Relaxed surfaces of Ta19O20 (I41/amd)

Miller indices refer to the conventional cell with roughly a = 4.2 Å, c = 109.8 Å. A slab's termination, or an adsorbate's site, needn't be the most stable one. Unless it was free, the lattice is the bulk crystal's, which may come from another functional.

A (001) slab (40 O and 38 Ta atoms), relaxed in r2SCAN:
78
Lattice="4.1954 0 0 0 4.1954 0 0 0 67.7715" pbc="T T F"
O 0 0 7.519
O 2.098 2.098 7.519
Ta 0 2.098 7.659
Ta 0 0 9.558
Ta 2.098 2.098 9.558
O 2.098 0 9.709
O 0 0 11.724
O 2.098 2.098 11.724
Ta 0 2.098 11.777
Ta 0 0 13.823
Ta 2.098 2.098 13.824
O 2.098 0 13.859
O 0 0 15.936
O 2.098 2.098 15.937
Ta 0 2.098 15.959
Ta 0 0 18.047
Ta 2.098 2.098 18.047
O 2.098 0 18.057
O 0 0 20.154
Ta 0 2.098 20.154
O 2.098 2.098 20.155
Ta 0 0 22.262
O 2.098 0 22.251
Ta 2.098 2.098 22.263
O 0 0 24.372
Ta 0 2.098 24.351
O 2.098 2.098 24.375
Ta 0 0 26.483
O 2.098 0 26.454
Ta 2.098 2.098 26.487
Ta 0 2.098 28.533
O 0 0 28.577
O 2.098 2.098 28.598
O 2.098 0 30.599
Ta 0 0 30.733
Ta 2.098 2.098 30.741
Ta 0 2.098 32.659
O 0 0 32.752
O 2.098 2.098 32.862
O 0 2.098 34.91
O 2.098 0 35.019
Ta 2.098 2.098 35.112
Ta 2.098 0 37.038
Ta 0 2.098 37.03
O 0 0 37.173
O 2.098 0 39.194
O 0 2.098 39.173
Ta 2.098 2.098 39.238
O 0 0 41.318
Ta 2.098 0 41.288
Ta 0 2.098 41.285
O 2.098 0 43.4
O 0 2.098 43.397
Ta 2.098 2.098 43.421
O 0 0 45.52
Ta 2.098 0 45.51
Ta 0 2.098 45.508
O 2.098 0 47.617
O 0 2.098 47.617
Ta 2.098 2.098 47.618
O 0 0 49.714
Ta 2.098 0 49.725
Ta 0 2.098 49.724
O 2.098 0 51.835
O 0 2.098 51.835
Ta 2.098 2.098 51.813
O 0 0 53.912
Ta 2.098 0 53.948
Ta 0 2.098 53.948
O 2.098 0 56.048
O 0 2.098 56.047
Ta 2.098 2.098 55.994
O 0 0 58.063
Ta 2.098 0 58.213
Ta 0 2.098 58.213
Ta 2.098 2.098 60.113
O 2.098 0 60.252
O 0 2.098 60.252

A (101) slab (120 O and 114 Ta atoms), relaxed in r2SCAN:
234
Lattice="4.1954 0 0 -2.0977 54.9592 0 0 0 27.3904" pbc="T T F"
O 2.098 14.975 7.523
O 0 17.002 7.555
O 2.098 19.095 7.616
Ta 2.098 16.907 7.666
O 0 21.163 7.699
Ta 2.098 21.122 7.832
O 2.098 23.247 7.791
O 0 25.326 7.88
Ta 2.098 25.312 8.017
O 2.098 27.412 7.965
O 0 29.497 8.047
O 2.098 31.584 8.124
Ta 2.098 29.495 8.186
O 0 33.672 8.194
O 0 42.229 8.159
Ta 2.098 33.688 8.333
O 2.098 35.766 8.277
O 0 46.36 8.314
O 0 37.855 8.354
Ta 2.098 37.913 8.491
O 2.098 39.994 8.499
Ta 2.098 42.238 8.533
O 0 50.572 8.486
Ta 0 44.227 8.592
O 0 54.801 8.64
Ta 2.098 46.369 8.655
Ta 0 48.445 8.721
O 2.098 4.074 8.825
Ta 2.098 50.565 8.808
Ta 0 52.675 8.872
Ta 2.098 1.942 9.041
O 2.098 8.321 9.029
Ta 2.098 54.785 8.963
Ta 0 4.051 9.147
Ta 2.098 6.182 9.234
Ta 0 8.261 9.357
O 2.098 12.551 9.352
Ta 2.098 10.424 9.485
Ta 2.098 14.882 9.483
O 0 14.632 9.566
Ta 0 16.81 9.579
Ta 2.098 19.001 9.649
Ta 0 12.355 9.692
Ta 0 21.045 9.731
O 0 18.938 9.802
Ta 2.098 23.152 9.826
Ta 0 25.233 9.914
O 0 23.136 9.987
Ta 2.098 27.326 10.003
Ta 0 29.419 10.082
O 0 27.319 10.162
Ta 2.098 31.51 10.16
Ta 0 33.607 10.231
O 0 31.503 10.322
Ta 2.098 35.677 10.3
Ta 0 37.818 10.401
O 0 35.679 10.473
Ta 2.098 39.737 10.509
O 2.098 41.979 10.509
Ta 2.098 44.121 10.527
O 0 39.835 10.601
O 0 44.261 10.625
O 2.098 46.256 10.691
Ta 2.098 48.378 10.652
O 0 48.388 10.774
O 2.098 50.484 10.85
Ta 2.098 52.599 10.801
O 0 52.591 10.927
Ta 0 1.857 10.969
O 2.098 54.703 11.008
O 2.098 1.851 11.096
O 0 3.959 11.189
Ta 0 6.071 11.164
O 2.098 6.063 11.287
O 0 8.165 11.391
Ta 0 10.294 11.447
O 2.098 10.186 11.505
O 0 12.36 11.62
O 2.098 14.648 11.633
Ta 2.098 16.687 11.749
O 0 16.817 11.719
O 2.098 18.843 11.801
O 0 20.964 11.899
Ta 2.098 20.93 11.974
O 2.098 23.036 11.99
O 0 25.139 12.082
Ta 2.098 25.131 12.166
O 2.098 27.233 12.169
O 0 29.33 12.25
Ta 2.098 29.329 12.331
O 2.098 31.432 12.326
O 0 33.512 12.403
Ta 2.098 33.532 12.486
O 2.098 35.631 12.48
O 0 37.633 12.566
Ta 2.098 37.761 12.622
O 0 42.043 12.612
O 2.098 39.882 12.667
Ta 2.098 42.137 12.68
Ta 0 44.056 12.745
O 0 46.209 12.73
Ta 2.098 46.25 12.825
Ta 0 48.294 12.895
O 0 50.409 12.879
Ta 2.098 50.416 12.972
Ta 0 52.51 13.047
O 0 54.619 13.037
Ta 2.098 54.612 13.127
Ta 2.098 1.76 13.216
O 2.098 3.871 13.217
Ta 0 3.846 13.308
Ta 2.098 5.981 13.406
O 2.098 8.094 13.433
Ta 0 8.01 13.515
Ta 2.098 10.236 13.616
Ta 0 12.148 13.738
O 2.098 12.365 13.65
O 0 14.434 13.74
Ta 2.098 14.651 13.652
Ta 0 16.563 13.775
Ta 2.098 18.789 13.875
O 0 18.705 13.958
Ta 0 20.818 13.985
Ta 2.098 22.953 14.083
O 0 22.928 14.173
Ta 0 25.039 14.174
Ta 2.098 27.147 14.263
Ta 0 29.248 14.343
O 0 27.14 14.353
Ta 2.098 31.342 14.418
O 0 31.349 14.511
Ta 0 33.464 14.495
Ta 2.098 35.509 14.565
Ta 0 37.702 14.645
O 0 35.549 14.66
Ta 2.098 39.621 14.71
O 2.098 41.876 14.724
O 0 39.716 14.778
Ta 2.098 43.997 14.768
O 0 44.125 14.825
O 2.098 46.127 14.91
Ta 2.098 48.226 14.904
O 0 48.246 14.988
O 2.098 50.326 15.065
O 0 52.428 15.141
Ta 2.098 52.429 15.059
Ta 0 1.668 15.225
O 2.098 54.525 15.222
O 2.098 1.66 15.308
O 0 3.763 15.4
Ta 0 5.869 15.416
O 2.098 5.835 15.492
O 0 7.956 15.589
Ta 0 10.112 15.641
O 2.098 9.982 15.671
O 0 12.152 15.757
O 2.098 14.439 15.77
Ta 2.098 16.505 15.943
O 0 16.613 15.885
O 2.098 18.634 16
O 0 20.736 16.104
Ta 2.098 20.728 16.227
O 2.098 22.84 16.201
O 0 24.948 16.294
Ta 2.098 24.942 16.421
O 2.098 27.055 16.382
O 0 29.167 16.463
O 2.098 31.274 16.541
Ta 2.098 29.159 16.589
O 0 33.37 16.616
Ta 2.098 33.38 16.738
O 2.098 35.502 16.7
O 0 37.497 16.765
O 0 41.923 16.79
Ta 2.098 37.637 16.863
O 2.098 39.779 16.881
Ta 2.098 42.021 16.881
O 0 46.079 16.918
Ta 0 43.94 16.989
Ta 2.098 46.082 17.09
O 0 50.255 17.069
Ta 0 48.151 17.159
Ta 2.098 50.248 17.231
O 0 54.439 17.228
Ta 0 52.339 17.309
O 2.098 3.663 17.403
Ta 2.098 54.432 17.387
Ta 2.098 1.566 17.476
Ta 0 3.647 17.564
O 2.098 7.861 17.588
Ta 2.098 5.754 17.659
Ta 0 7.798 17.742
Ta 2.098 14.444 17.699
Ta 2.098 9.989 17.811
O 2.098 12.167 17.825
Ta 0 11.917 17.908
Ta 0 16.376 17.905
O 0 14.248 18.038
Ta 2.098 18.538 18.033
Ta 0 20.617 18.157
Ta 2.098 22.748 18.243
Ta 0 24.857 18.35
O 0 18.478 18.361
Ta 2.098 26.974 18.427
Ta 0 29.083 18.519
O 0 22.725 18.565
Ta 2.098 31.193 18.582
Ta 0 33.313 18.669
Ta 2.098 35.39 18.735
O 0 26.957 18.75
Ta 0 37.531 18.798
O 0 31.186 18.904
Ta 2.098 39.52 18.857
O 2.098 41.765 18.891
Ta 2.098 43.845 18.899
O 0 43.903 19.036
O 0 35.398 19.076
O 2.098 45.992 19.113
Ta 2.098 48.07 19.057
O 0 39.529 19.232
O 0 48.086 19.197
Ta 2.098 52.263 19.204
O 2.098 50.174 19.267
O 0 52.261 19.343
Ta 0 1.487 19.373
O 2.098 54.347 19.426
O 2.098 1.473 19.51
O 0 3.552 19.599
Ta 0 5.677 19.558
O 2.098 5.637 19.691
Ta 0 9.892 19.725
O 0 7.704 19.774
O 2.098 9.797 19.835
O 0 11.824 19.867

A (101) slab (120 O and 114 Ta atoms), relaxed in r2SCAN:
234
Lattice="4.1954 0 0 -2.0977 54.9592 0 0 0 27.3988" pbc="T T F"
O 0 15.033 7.288
O 0 19.133 7.398
O 0 23.302 7.552
Ta 2.098 15.11 7.713
Ta 0 17.03 7.701
Ta 2.098 19.11 7.728
O 0 27.496 7.687
Ta 0 21.194 7.807
O 0 31.696 7.841
Ta 2.098 23.281 7.876
Ta 0 25.387 7.942
Ta 2.098 27.48 8.015
O 0 35.889 7.961
Ta 0 29.584 8.086
O 0 40.011 8.091
Ta 2.098 31.675 8.166
Ta 0 33.788 8.233
Ta 2.098 35.853 8.305
Ta 0 37.99 8.39
Ta 2.098 39.971 8.46
O 2.098 42.208 8.567
O 0 44.348 8.567
O 2.098 46.44 8.63
Ta 2.098 44.282 8.699
O 0 48.536 8.691
Ta 2.098 48.511 8.83
O 2.098 50.63 8.768
O 0 52.722 8.841
O 2.098 54.815 8.915
O 2.098 1.95 8.988
Ta 2.098 52.714 8.981
Ta 0 1.955 9.127
O 0 4.039 9.066
O 2.098 6.134 9.146
O 0 8.206 9.241
Ta 0 6.164 9.287
O 2.098 10.306 9.359
Ta 0 10.386 9.484
O 0 12.323 9.491
O 2.098 14.799 9.605
Ta 2.098 16.892 9.646
O 0 17.014 9.729
Ta 2.098 21.116 9.746
O 2.098 19.018 9.773
O 0 21.115 9.853
O 2.098 23.213 9.925
Ta 2.098 25.314 9.87
O 0 25.304 9.996
Ta 2.098 29.512 10.015
O 2.098 27.409 10.067
O 0 29.506 10.141
O 2.098 31.61 10.214
Ta 2.098 33.717 10.164
O 0 33.693 10.284
O 2.098 35.826 10.347
Ta 2.098 37.959 10.327
O 0 37.811 10.415
O 2.098 40.094 10.452
Ta 2.098 42.323 10.591
Ta 0 44.244 10.612
O 0 42.218 10.673
Ta 2.098 46.386 10.654
Ta 0 48.458 10.728
O 0 46.373 10.826
Ta 2.098 50.556 10.801
Ta 0 52.65 10.876
Ta 2.098 54.746 10.95
Ta 2.098 1.883 11.024
O 0 50.551 10.964
Ta 0 3.966 11.097
O 0 54.74 11.11
Ta 2.098 6.083 11.182
O 2.098 3.973 11.261
Ta 0 8.132 11.273
O 2.098 8.182 11.432
Ta 2.098 10.337 11.395
Ta 0 12.273 11.468
O 2.098 12.483 11.584
O 0 14.601 11.64
Ta 2.098 14.798 11.758
Ta 0 16.727 11.811
O 0 18.891 11.822
Ta 2.098 18.977 11.91
Ta 0 21 11.967
O 0 23.119 11.955
Ta 2.098 23.144 12.045
Ta 0 25.222 12.117
O 0 27.327 12.097
Ta 2.098 27.329 12.188
O 0 31.529 12.243
Ta 0 29.425 12.262
Ta 2.098 31.515 12.337
Ta 0 33.633 12.408
O 0 35.722 12.384
Ta 2.098 35.673 12.478
Ta 0 37.864 12.545
O 0 39.882 12.549
Ta 2.098 39.78 12.607
O 2.098 42.025 12.732
Ta 2.098 44.141 12.832
O 0 44.273 12.785
O 2.098 46.273 12.832
O 0 48.392 12.9
Ta 2.098 48.364 12.982
O 2.098 50.47 12.968
O 0 52.572 13.043
Ta 2.098 52.566 13.124
O 2.098 54.668 13.117
O 2.098 1.802 13.19
Ta 0 1.805 13.272
O 0 3.911 13.264
O 2.098 5.979 13.343
Ta 0 6.013 13.419
O 0 8.114 13.426
O 2.098 10.146 13.522
Ta 0 10.279 13.572
O 0 12.313 13.632
O 2.098 14.646 13.767
Ta 2.098 16.68 13.827
O 0 16.813 13.877
O 2.098 18.846 13.973
Ta 2.098 20.946 13.98
O 0 20.98 14.056
O 2.098 23.048 14.135
Ta 2.098 25.154 14.127
O 0 25.157 14.209
O 2.098 27.25 14.282
Ta 2.098 29.353 14.275
O 0 29.346 14.356
O 2.098 31.449 14.43
Ta 2.098 33.554 14.417
O 0 33.526 14.499
O 2.098 35.645 14.567
O 0 37.646 14.614
Ta 2.098 37.778 14.567
O 2.098 39.894 14.666
O 0 42.037 14.849
Ta 2.098 42.138 14.792
Ta 0 44.054 14.854
Ta 2.098 46.246 14.921
O 0 46.197 15.015
Ta 0 48.285 14.99
Ta 2.098 50.404 15.062
Ta 0 52.494 15.137
O 0 50.39 15.156
Ta 2.098 54.59 15.211
Ta 2.098 1.738 15.282
O 0 54.592 15.301
Ta 0 3.815 15.353
O 2.098 3.84 15.444
Ta 2.098 5.959 15.432
Ta 0 7.982 15.489
O 2.098 8.069 15.576
Ta 2.098 10.232 15.588
Ta 0 12.161 15.641
O 2.098 12.359 15.759
O 0 14.476 15.815
Ta 2.098 14.686 15.931
Ta 0 16.623 16.004
O 0 18.778 15.967
Ta 2.098 18.828 16.125
O 0 22.986 16.137
Ta 0 20.876 16.217
Ta 2.098 22.993 16.302
O 0 27.179 16.289
Ta 0 25.076 16.375
Ta 2.098 27.173 16.449
O 0 31.367 16.435
Ta 0 29.268 16.523
Ta 2.098 31.362 16.598
O 0 35.545 16.572
Ta 0 33.461 16.671
Ta 2.098 35.532 16.745
O 0 39.7 16.726
Ta 0 37.674 16.787
Ta 2.098 39.595 16.808
O 2.098 41.825 16.947
O 0 44.107 16.984
Ta 2.098 43.959 17.072
O 2.098 46.093 17.052
O 0 48.225 17.115
Ta 2.098 48.202 17.235
O 2.098 50.308 17.185
O 0 52.413 17.258
O 2.098 54.509 17.332
O 2.098 1.656 17.403
Ta 2.098 52.407 17.384
Ta 0 1.645 17.528
O 0 3.747 17.474
O 2.098 5.844 17.546
O 0 7.941 17.625
Ta 0 5.843 17.653
O 2.098 9.945 17.67
Ta 0 10.067 17.753
O 0 12.161 17.794
O 2.098 14.636 17.908
Ta 2.098 16.573 17.915
O 0 16.654 18.039
Ta 2.098 20.795 18.112
O 2.098 18.753 18.158
O 0 20.825 18.252
O 2.098 22.92 18.333
Ta 2.098 25.004 18.272
O 0 25.009 18.411
Ta 2.098 29.204 18.418
O 2.098 27.103 18.484
O 0 29.197 18.558
O 2.098 31.289 18.631
Ta 2.098 33.408 18.569
O 0 33.382 18.708
Ta 2.098 37.637 18.7
O 2.098 35.478 18.768
O 0 37.57 18.832
O 2.098 39.711 18.832
Ta 2.098 41.947 18.938
Ta 0 43.929 19.009
Ta 2.098 46.066 19.094
Ta 0 48.13 19.165
Ta 2.098 50.244 19.233
O 0 41.907 19.308
Ta 0 52.335 19.313
O 0 46.029 19.438
Ta 2.098 54.438 19.383
Ta 2.098 1.573 19.457
Ta 0 3.678 19.522
Ta 2.098 5.765 19.592
O 0 50.222 19.558
Ta 0 7.85 19.671
Ta 2.098 9.929 19.697
Ta 0 11.849 19.686
O 0 54.422 19.712
O 2.098 3.657 19.847
O 2.098 7.826 20.001
O 2.098 11.926 20.111

A (103) slab (120 O and 114 Ta atoms), relaxed in r2SCAN:
234
Lattice="4.1954 0 0 -2.0977 55.2785 0 0 0 27.3231" pbc="T T F"
O 0 14.474 7.371
O 2.098 50.599 7.42
O 0 33.481 7.497
O 0 52.583 7.631
Ta 2.098 33.562 7.664
Ta 2.098 52.539 7.745
Ta 2.098 14.519 7.801
O 0 18.556 7.792
O 2.098 35.553 7.807
Ta 0 16.435 7.932
O 2.098 54.636 7.867
O 2.098 1.39 8.109
Ta 2.098 18.51 8.12
O 0 37.57 8.096
Ta 0 1.368 8.243
Ta 2.098 37.63 8.241
O 0 3.45 8.345
O 0 22.702 8.271
O 0 41.891 8.274
Ta 0 20.579 8.357
O 2.098 39.678 8.42
O 2.098 5.511 8.584
Ta 2.098 22.653 8.596
Ta 2.098 41.879 8.647
Ta 0 5.527 8.724
O 0 26.874 8.735
O 0 7.564 8.832
Ta 0 24.75 8.825
O 0 45.977 8.759
Ta 0 43.842 8.877
O 2.098 9.636 9.11
Ta 2.098 26.826 9.069
Ta 2.098 45.978 9.121
Ta 0 9.707 9.238
Ta 0 28.917 9.324
Ta 2.098 50.15 9.272
O 0 11.636 9.396
O 0 30.991 9.408
Ta 0 47.988 9.399
O 0 50.07 9.39
Ta 2.098 31.049 9.471
Ta 0 33.105 9.517
Ta 0 52.221 9.624
O 2.098 14.067 9.666
Ta 2.098 35.187 9.83
Ta 2.098 16.151 9.861
Ta 2.098 54.349 9.908
O 0 16.266 9.953
O 0 35.17 9.983
O 0 54.3 10.046
Ta 2.098 1.131 10.125
O 2.098 18.26 10.15
Ta 0 37.331 10.128
Ta 2.098 20.352 10.287
Ta 0 3.206 10.37
O 0 20.343 10.392
Ta 2.098 39.238 10.415
O 2.098 3.191 10.531
O 0 39.325 10.504
Ta 2.098 5.295 10.608
O 2.098 22.431 10.631
O 2.098 41.462 10.593
Ta 2.098 24.531 10.737
Ta 2.098 43.592 10.804
Ta 0 7.33 10.856
O 0 24.503 10.868
O 0 43.716 10.901
O 2.098 7.363 11.018
Ta 2.098 9.507 11.142
O 2.098 26.594 11.106
O 2.098 45.687 11.137
Ta 2.098 28.7 11.241
Ta 2.098 47.832 11.301
Ta 0 11.428 11.364
O 0 28.676 11.352
O 0 47.797 11.416
O 2.098 11.627 11.49
O 2.098 30.771 11.539
O 2.098 49.866 11.576
O 0 13.72 11.685
O 0 32.871 11.711
Ta 2.098 13.907 11.809
Ta 2.098 32.875 11.781
Ta 2.098 51.932 11.821
O 0 51.955 11.775
Ta 0 15.825 12.01
O 2.098 34.968 11.989
O 2.098 54.05 12.036
O 0 17.976 12.183
O 2.098 0.874 12.275
Ta 2.098 18.05 12.274
O 0 36.945 12.252
Ta 2.098 37.075 12.317
Ta 0 0.856 12.351
O 0 2.957 12.514
Ta 0 20.066 12.489
O 0 22.18 12.646
O 2.098 39.19 12.554
Ta 2.098 22.189 12.737
O 0 41.342 12.689
Ta 0 5.041 12.833
O 2.098 5.019 12.755
Ta 2.098 41.431 12.765
O 0 7.131 13
Ta 0 24.266 12.975
Ta 0 43.335 12.999
O 0 26.37 13.134
O 2.098 9.149 13.248
Ta 2.098 26.357 13.214
O 0 45.474 13.175
Ta 2.098 45.503 13.248
Ta 0 9.276 13.306
O 0 11.297 13.522
Ta 0 28.448 13.473
Ta 0 47.531 13.53
O 0 30.54 13.617
Ta 2.098 30.523 13.639
O 0 49.631 13.706
Ta 2.098 49.649 13.684
O 2.098 13.596 13.801
Ta 0 32.64 13.793
Ta 0 51.724 13.85
Ta 2.098 15.617 14.017
O 0 15.744 14.075
O 0 34.698 14.148
Ta 2.098 34.669 14.075
Ta 2.098 53.814 14.109
O 0 53.802 14.189
Ta 2.098 0.627 14.348
O 2.098 17.762 14.323
Ta 0 36.837 14.324
Ta 2.098 19.852 14.49
Ta 0 2.704 14.586
O 0 19.874 14.568
Ta 2.098 38.74 14.558
O 0 38.83 14.634
O 2.098 2.713 14.677
Ta 2.098 4.827 14.834
O 2.098 21.936 14.809
O 2.098 40.982 14.769
Ta 0 6.843 15.049
O 0 24.019 15.048
Ta 2.098 24.037 14.972
Ta 2.098 43.096 15.007
O 2.098 6.917 15.14
O 0 43.226 15.071
Ta 2.098 9.068 15.314
O 2.098 26.121 15.287
O 2.098 45.204 15.334
Ta 0 10.986 15.514
O 0 28.216 15.548
Ta 2.098 28.24 15.502
Ta 2.098 47.296 15.543
O 2.098 11.173 15.638
O 0 47.301 15.612
O 2.098 30.306 15.747
O 0 13.266 15.833
O 2.098 49.4 15.784
O 0 32.375 15.907
Ta 2.098 13.465 15.959
Ta 2.098 32.339 16.022
O 0 51.496 15.971
Ta 2.098 51.472 16.082
Ta 0 15.386 16.182
O 2.098 34.485 16.186
O 2.098 53.578 16.217
O 0 17.53 16.305
O 0 36.455 16.422
O 2.098 0.39 16.455
Ta 2.098 17.563 16.467
Ta 2.098 36.58 16.519
Ta 0 0.362 16.586
O 0 2.462 16.693
Ta 0 19.598 16.715
O 2.098 38.71 16.73
O 0 21.702 16.793
O 0 40.847 16.82
O 2.098 4.55 16.932
Ta 2.098 40.934 16.908
Ta 0 4.541 17.036
Ta 2.098 21.687 16.954
O 0 6.633 17.173
Ta 0 23.762 17.199
Ta 0 42.84 17.195
O 0 25.872 17.277
O 0 45.002 17.34
O 2.098 8.627 17.37
Ta 2.098 25.823 17.415
Ta 0 8.742 17.462
Ta 2.098 44.985 17.493
O 0 10.826 17.657
Ta 0 27.951 17.699
Ta 0 47.067 17.806
O 2.098 13.257 17.927
O 0 30.101 17.933
Ta 0 32.183 17.924
Ta 2.098 49.123 17.852
O 0 49.18 17.915
Ta 0 51.254 17.999
Ta 2.098 15.186 18.085
Ta 2.098 30.022 18.051
O 0 15.257 18.214
Ta 2.098 34.194 18.202
Ta 2.098 53.345 18.254
Ta 0 36.33 18.446
Ta 2.098 0.143 18.498
O 2.098 17.329 18.491
Ta 2.098 19.366 18.599
O 0 34.194 18.565
O 0 53.297 18.588
Ta 0 2.24 18.727
O 0 19.382 18.739
Ta 2.098 38.293 18.676
O 2.098 40.494 18.903
Ta 2.098 4.314 18.966
O 2.098 21.443 18.978
O 0 38.281 19.049
O 2.098 2.191 19.052
Ta 2.098 23.525 19.081
Ta 2.098 42.541 19.082
Ta 0 6.383 19.204
O 0 23.503 19.214
O 0 42.601 19.227
Ta 2.098 8.458 19.391
O 2.098 6.337 19.531
Ta 0 10.374 19.522
O 2.098 25.535 19.456
O 2.098 44.619 19.517
Ta 2.098 27.633 19.578
O 0 27.589 19.692
Ta 2.098 46.609 19.659
O 0 46.691 19.826
O 2.098 29.573 19.903
O 2.098 10.419 19.952

A (105) slab (120 O and 114 Ta atoms), relaxed in r2SCAN with the first 146 atoms held:
234
Lattice="4.1954 0 0 -2.0977 55.9117 0 0 0 30.9583" pbc="T T F"
O 0 46.183 11.722
Ta 2.098 46.151 11.716
O 0 35.263 11.772
Ta 2.098 35.402 11.799
Ta 2.098 13.828 11.95
O 0 24.611 11.873
Ta 2.098 24.611 11.873
Ta 2.098 3.071 12.031
O 0 13.959 11.975
O 2.098 48.225 12.112
O 2.098 37.485 12.196
Ta 0 26.68 12.269
Ta 0 5.083 12.415
O 2.098 5.145 12.427
O 2.098 15.945 12.354
O 0 50.314 12.511
Ta 2.098 50.299 12.508
O 0 39.604 12.601
Ta 2.098 39.696 12.619
Ta 2.098 18.002 12.747
Ta 2.098 28.73 12.66
O 0 28.753 12.664
Ta 2.098 7.249 12.829
O 0 18.03 12.752
O 2.098 52.37 12.904
Ta 0 41.588 12.98
O 2.098 20.075 13.143
Ta 0 30.827 13.06
Ta 0 9.133 13.189
O 2.098 9.332 13.227
O 0 54.426 13.296
Ta 2.098 54.439 13.299
Ta 2.098 32.843 13.445
O 0 43.704 13.384
Ta 2.098 43.745 13.392
Ta 2.098 22.149 13.539
O 0 22.161 13.541
O 0 32.884 13.453
O 0 11.344 13.611
Ta 2.098 11.543 13.649
O 0 0.601 13.695
Ta 0 45.761 13.777
O 2.098 24.218 13.934
Ta 0 35 13.858
Ta 0 13.427 14.009
O 2.098 2.646 14.085
Ta 0 2.674 14.091
Ta 2.098 36.892 14.219
O 0 36.984 14.236
O 0 47.834 14.173
Ta 2.098 47.858 14.178
O 0 26.274 14.327
Ta 2.098 26.288 14.329
O 0 15.531 14.41
Ta 2.098 15.593 14.422
O 0 4.731 14.483
O 2.098 39.103 14.641
Ta 0 49.908 14.569
O 2.098 28.363 14.725
Ta 0 17.605 14.807
O 2.098 6.717 14.863
Ta 0 6.848 14.888
Ta 2.098 41.186 15.039
O 0 51.977 14.964
Ta 2.098 51.977 14.964
O 0 30.405 15.116
Ta 2.098 30.437 15.122
O 0 41.325 15.065
O 0 19.679 15.203
Ta 2.098 19.706 15.208
O 0 8.831 15.267
O 2.098 43.29 15.441
Ta 0 54.048 15.36
O 2.098 32.511 15.518
Ta 0 21.753 15.599
O 2.098 11.058 15.692
Ta 0 0.183 15.751
O 2.098 0.21 15.756
O 0 45.396 15.843
Ta 2.098 45.364 15.837
O 0 34.476 15.893
Ta 2.098 34.615 15.919
O 0 23.824 15.994
Ta 2.098 23.824 15.994
Ta 2.098 13.041 16.071
O 0 13.172 16.096
Ta 2.098 2.284 16.152
O 2.098 47.438 16.233
O 2.098 36.698 16.317
Ta 0 25.893 16.389
Ta 0 4.296 16.536
O 2.098 4.358 16.548
O 2.098 15.158 16.475
O 0 49.527 16.632
Ta 2.098 49.512 16.629
O 0 38.817 16.722
Ta 2.098 38.909 16.74
Ta 2.098 27.943 16.781
O 0 27.966 16.785
Ta 2.098 6.462 16.95
O 0 17.243 16.873
Ta 2.098 17.215 16.868
O 2.098 51.583 17.024
Ta 0 40.801 17.101
Ta 0 30.04 17.181
Ta 0 8.346 17.309
O 2.098 8.545 17.348
O 2.098 19.288 17.264
O 0 53.639 17.417
Ta 2.098 53.652 17.42
O 0 42.917 17.505
Ta 2.098 42.958 17.513
O 0 32.097 17.574
Ta 2.098 32.056 17.566
O 0 10.557 17.732
O 0 21.374 17.662
Ta 2.098 21.362 17.66
Ta 2.098 10.756 17.77
O 2.098 55.725 17.816
Ta 0 44.974 17.898
Ta 0 34.213 17.978
Ta 0 12.64 18.129
O 2.098 23.431 18.055
Ta 0 1.887 18.212
O 2.098 1.859 18.206
Ta 2.098 36.105 18.34
O 0 47.047 18.294
Ta 2.098 47.071 18.298
O 0 25.487 18.447
O 0 36.197 18.357
O 0 14.744 18.531
Ta 2.098 14.806 18.543
Ta 2.098 25.501 18.45
O 0 3.944 18.604
Ta 0 49.121 18.69
O 2.098 27.576 18.846
O 2.098 38.316 18.762
Ta 0 16.818 18.927
O 2.098 5.93 18.984
Ta 0 6.061 19.009
O 0 51.19 19.085
Ta 2.098 51.19 19.085
O 0 29.618 19.236
Ta 2.098 29.65 19.242
Ta 2.098 40.399 19.16
O 0 40.538 19.186
O 2.098 12.782 7.58
O 0 14.798 7.885
Ta 2.098 14.673 7.982
O 2.098 16.846 8.248
O 0 40.591 8.265
O 0 18.874 8.628
Ta 2.098 18.813 8.749
Ta 2.098 40.643 8.672
O 2.098 20.927 9.024
Ta 0 42.512 8.971
O 0 44.623 9.009
Ta 2.098 44.555 9.317
O 0 22.973 9.416
Ta 2.098 12.405 9.485
O 0 12.271 9.56
Ta 2.098 22.947 9.553
Ta 0 46.586 9.735
O 0 48.695 9.841
Ta 0 14.293 9.859
O 2.098 25.024 9.854
Ta 2.098 48.63 10.129
Ta 2.098 16.44 10.246
O 0 27.07 10.251
O 0 16.384 10.382
Ta 2.098 27.059 10.38
O 2.098 39.989 10.492
Ta 0 50.699 10.518
Ta 0 18.458 10.622
O 2.098 29.127 10.646
O 0 52.821 10.621
Ta 2.098 42.05 10.887
Ta 2.098 52.75 10.917
Ta 2.098 20.526 11.021
O 0 31.187 11.035
O 0 42.191 10.968
O 0 20.488 11.166
Ta 2.098 31.199 11.165
O 2.098 44.117 11.313
Ta 0 54.829 11.306
O 2.098 1.046 11.387
Ta 0 22.571 11.411
O 2.098 33.246 11.419
O 2.098 11.819 11.604
Ta 0 0.947 11.704
Ta 2.098 18.942 19.254
O 0 8.07 19.354
O 2.098 42.555 19.539
Ta 0 53.23 19.547
O 0 18.843 19.571
O 2.098 31.683 19.645
Ta 0 20.972 19.652
Ta 2.098 44.602 19.794
O 0 55.313 19.793
O 0 44.614 19.923
Ta 2.098 55.275 19.937
Ta 2.098 23.051 20.042
O 0 33.61 19.99
Ta 2.098 33.751 20.072
Ta 2.098 1.431 20.337
O 0 22.98 20.337
O 2.098 46.674 20.312
Ta 0 25.102 20.44
O 2.098 35.812 20.467
O 2.098 3.505 20.577
Ta 2.098 48.742 20.578
Ta 0 3.449 20.712
O 0 48.73 20.707
Ta 2.098 27.17 20.829
Ta 2.098 5.596 21.099
O 0 27.105 21.117
O 2.098 50.777 21.104
Ta 0 29.214 21.224
O 2.098 7.619 21.399
Ta 2.098 52.854 21.405
Ta 0 7.484 21.473
O 0 52.827 21.543
Ta 2.098 31.245 21.642
O 0 31.178 21.949
O 2.098 54.874 21.934
Ta 0 33.289 21.988
Ta 0 1.076 22.209
O 2.098 1.015 22.33
Ta 2.098 35.158 22.287
O 0 3.043 22.71
O 0 35.21 22.693
Ta 0 5.216 22.977
O 2.098 5.091 23.073
O 0 7.107 23.378
